Relaxed crystal structures

Ba2HgZnN2 (I4/mmm), relaxed in r2SCAN:
{"group": "I4/mmm", "cell": {"a": 3.98, "c": 15.638}, "sites": [["Ba", "4e", 0, 0, 0.3178], ["Zn", "2a", 0, 0, 0], ["Hg", "2b", 0, 0, 0.5], ["N", "4e", 0, 0, 0.1301]]}

Ra2ZnN2 (I4/mmm), relaxed in r2SCAN+rVV10:
{"group": "I4/mmm", "cell": {"a": 4.278, "c": 13.111}, "sites": [["Ra", "4e", 0, 0, 0.3461], ["Zn", "2a", 0, 0, 0], ["N", "4e", 0, 0, 0.1386]]}

RaBaZnN2 (P4/mmm), relaxed in r2SCAN+rVV10:
{"group": "P4/mmm", "cell": {"a": 4.218, "c": 12.985}, "sites": [["Ra", "2h", 0.5, 0.5, 0.1537], ["Ba", "2g", 0, 0, 0.3446], ["Zn", "1a", 0, 0, 0], ["Zn", "1d", 0.5, 0.5, 0.5], ["N", "2g", 0, 0, 0.1401], ["N", "2h", 0.5, 0.5, 0.3603]]}

BaSrZnN2 (P4/mmm), relaxed in r2SCAN+rVV10:
{"group": "P4/mmm", "cell": {"a": 4.006, "c": 12.809}, "sites": [["Ba", "2h", 0.5, 0.5, 0.1544], ["Sr", "2g", 0, 0, 0.3408], ["Zn", "1a", 0, 0, 0], ["Zn", "1d", 0.5, 0.5, 0.5], ["N", "2g", 0, 0, 0.1418], ["N", "2h", 0.5, 0.5, 0.3582]]}

RaBaZnN2 (P4/nmm), relaxed in r2SCAN+rVV10:
{"group": "P4/nmm", "origin": 2, "cell": {"a": 4.21, "c": 13.009}, "sites": [["Ra", "2c", 0.25, 0.25, 0.5973], ["Ba", "2c", 0.25, 0.25, 0.9066], ["Zn", "2c", 0.25, 0.25, 0.2449], ["N", "2c", 0.25, 0.25, 0.1054], ["N", "2c", 0.25, 0.25, 0.3846]]}

RaBaZnN2 (C2/m), relaxed in r2SCAN+rVV10:
{"group": "I2/m", "cell": {"a": 6.384, "b": 5.374, "c": 11.473, "beta": 94.23}, "sites": [["Ra", "4i", 0.1682, 0, 0.3441], ["Ba", "4i", 0.3185, 0, 0.8604], ["Zn", "4g", 0, 0.2474, 0], ["N", "4i", 0.2237, 0, 0.0875], ["N", "4i", 0.3505, 0, 0.6116]]}
